Relaxed surfaces of AgSi2GaAs4 (I-4)

Miller indices refer to the conventional cell with roughly a = 5.7 Å, c = 11.0 Å. A slab's termination, or an adsorbate's site, needn't be the most stable one. Unless it was free, the lattice is the bulk crystal's, which may come from another functional.

A (100) slab (4 Ag, 16 As, 4 Ga and 8 Si atoms), relaxed in r2SCAN with the first 16 atoms held:
32
Lattice="5.6878 0 0 0 11.0367 0 0 0 27.1761" pbc="T T F"
As 4.152 1.382 11.444
As 1.443 9.654 11.352
As 4.379 6.901 11.487
As 1.401 4.136 11.579
Ag 0 0 12.888
Si 2.844 2.759 12.888
Si 0 5.518 12.888
Ga 2.844 8.278 12.888
As 4.287 4.136 14.196
As 1.535 1.382 14.331
As 1.309 6.901 14.288
As 4.244 9.654 14.423
Si 2.844 0 15.732
Ga 0 2.759 15.732
Ag 2.844 5.518 15.732
Si 0 8.278 15.732
Ag 0.123 10.891 8.151
As 1.916 1.484 8.597
As 4.134 9.181 8.712
Si 0.155 8.102 10.037
Si 2.956 10.877 9.97
Ag 2.047 6.456 10.144
Ga 0.455 2.185 10.378
As 1.258 9.788 17.122
As 4.509 6.976 17.208
As 4.197 1.428 17.252
As 1.065 4.214 17.262
Si 3.194 3.573 17.691
Ga 2.517 7.93 18.06
Si 5.683 5.652 18.764
As 3.698 4.63 19.788
As 1.932 6.497 19.959

A (110) slab (3 Ag, 12 As, 3 Ga and 6 Si atoms), relaxed in r2SCAN with the first 8 atoms held:
24
Lattice="6.8285 0 0 -2.0907 6.5005 0 0 0 24.6151" pbc="T T F"
As 3.524 2.489 11.222
Ga 3.414 0 11.317
Si -1.045 3.25 11.317
As -1.012 5.634 11.413
Si 0 0 13.328
As 0.011 2.362 13.263
Ag 2.369 3.25 13.328
As 2.492 5.767 13.393
As -0.852 5.645 6.586
As 3.256 2.43 7.27
Ga 5.49 3.599 7.811
Si 2.857 0.109 7.92
Ag -1.731 6.329 8.988
Si 2.354 3.297 9.296
As 2.481 5.679 9.261
As 0.123 2.453 9.41
As -0.919 5.733 15.22
Ga -0.974 3.246 15.386
Si 1.341 6.493 15.352
As 3.511 2.376 15.472
Si 1.944 3.44 16.765
Ag 6.492 0.252 16.967
As 2.136 5.667 17.377
As -0.036 2.693 17.571

A (121) slab (5 Ag, 20 As, 5 Ga and 10 Si atoms), relaxed in r2SCAN with the first 15 atoms held:
40
Lattice="6.8285 0 0 0.2781 10.5476 0 0 0 26.5137" pbc="T T F"
As 4.727 5.384 10.98
Ag 2.369 4.538 11.258
As 3.659 9.075 11.459
Ga 1.323 8.31 11.878
As 2.245 2.187 12.157
Si 6.828 1.534 12.497
As 1.213 6.046 12.915
Si 5.783 5.305 13.117
As 0.267 9.922 13.458
Ag 4.738 9.077 13.737
As 5.75 3.065 13.938
Ga 3.414 2.3 14.356
As 4.614 6.725 14.636
Si 2.369 6.072 14.976
As 3.304 0.036 15.393
As 3.989 4.462 7.567
As 0.498 4.533 7.667
As 3.446 6.854 8.04
As 2.519 1.203 8.462
Si 2.264 3.509 8.87
Ag 0.696 10.493 9.114
Si 1.522 6.017 9.234
Ga 5.648 3.835 9.338
As 0.223 8.038 9.672
Si 4.753 7.483 9.996
As 5.65 1.51 10.388
Si 3.369 0.765 10.571
Si 1.336 9.816 15.517
As 2.284 3.897 15.945
Ag 6.497 3.426 16.411
As 1.164 7.584 16.396
As 6.81 0.833 16.902
Ga 5.582 6.892 16.932
Si 4.644 0.028 17.435
Si 4.053 3.627 17.511
Ag 2.744 8.226 18.217
Ga 1.896 0.25 18.403
As 5.682 4.904 18.396
As 5.142 8.633 18.684
As 3.844 1.718 18.933

A (102) slab (6 Ag, 24 As, 6 Ga and 12 Si atoms), relaxed in r2SCAN with the first 16 atoms held:
48
Lattice="5.6878 0 0 0 15.8497 0 0 0 24.4595" pbc="T T F"
Ga 2.844 1.682 11.242
As 1.443 3.742 11.161
Si 2.844 5.644 11.242
Si 2.844 9.607 11.242
Ag 2.844 13.569 11.242
As 1.309 15.568 11.229
As 1.535 7.612 11.259
As 1.401 11.504 11.319
As 4.287 9.626 13.141
Ag 0 3.603 13.222
As 4.152 5.602 13.209
Ga 0 7.565 13.222
Si 0 11.528 13.222
As 4.379 13.496 13.239
Si 0 15.49 13.222
As 4.244 1.538 13.299
As 1.675 7.775 6.555
As 0.949 3.952 7.062
As 1.409 11.604 7.33
As 1.344 15.357 7.355
Ag 2.324 1.886 7.62
Ga 2.409 5.752 7.748
Si 2.355 9.496 7.85
Si 2.423 13.544 8.319
Ag 0.45 7.717 8.905
As 4.319 1.764 9.213
Si 0.045 3.708 9.182
As 4.474 13.668 9.249
Si 0.036 15.711 9.244
As 4.182 9.494 9.317
Ga 5.625 11.505 9.312
As 4.34 5.705 9.358
As 1.618 3.544 15.169
Si 2.793 5.578 15.171
As 1.46 7.602 15.211
As 1.339 11.387 15.173
As 1.383 15.513 15.204
Si 2.92 1.516 15.284
Ga 2.854 13.51 15.281
Ag 3.291 9.488 15.544
Ga 5.301 3.52 16.487
Si 5.277 7.63 16.617
Si 5.116 11.32 16.62
Ag 5.114 15.196 16.847
As 4.123 5.649 17.135
As 4.032 1.644 17.312
As 3.865 13.042 17.453
As 4.564 9.418 17.866

A (211) slab (5 Ag, 20 As, 5 Ga and 10 Si atoms), relaxed in r2SCAN with the first 14 atoms held:
40
Lattice="6.8285 0 0 -0.2781 10.5476 0 0 0 26.3935" pbc="T T F"
As 5.539 3.076 11.16
Si 6.55 9.014 11.538
As 4.305 9.717 11.757
Si 5.505 5.243 12.157
As 3.246 5.91 12.536
Ag 4.46 1.471 12.777
As 2.102 2.267 13.176
Ga 3.136 8.247 13.397
As 0.801 9.085 13.639
Si 2.091 4.476 14.016
As 6.674 5.179 14.236
Si 1.045 0.704 14.636
As 5.615 1.372 15.015
Ag 6.55 7.48 15.256
As 5.534 4.621 7.595
Si 1.151 4.88 7.703
As 4.145 0.937 8
As 3.059 7.925 8.264
Ag 6.43 0.121 8.358
Ga 4.883 6.588 8.911
Si 4.464 3.055 9.026
As 2.175 3.603 9.357
Si 3.282 9.831 9.6
Ag 2.238 6.124 10.037
As 0.996 10.425 10.14
As 6.606 6.796 10.72
Ga 1.009 2.215 10.947
As 4.21 8.351 15.473
Ga 5.6 3.685 15.915
As 3.241 4.524 16.121
Si 4.14 10.427 16.508
As 2.166 0.75 16.743
Si 3.325 6.774 16.922
Ga 0.377 9.495 17.351
Ag 1.572 3.201 17.489
Si 6.294 6.056 17.902
As 1.296 7.385 17.909
As 6.111 3.845 18.317
As 5.13 9.773 18.601
As 4.585 7.322 18.902
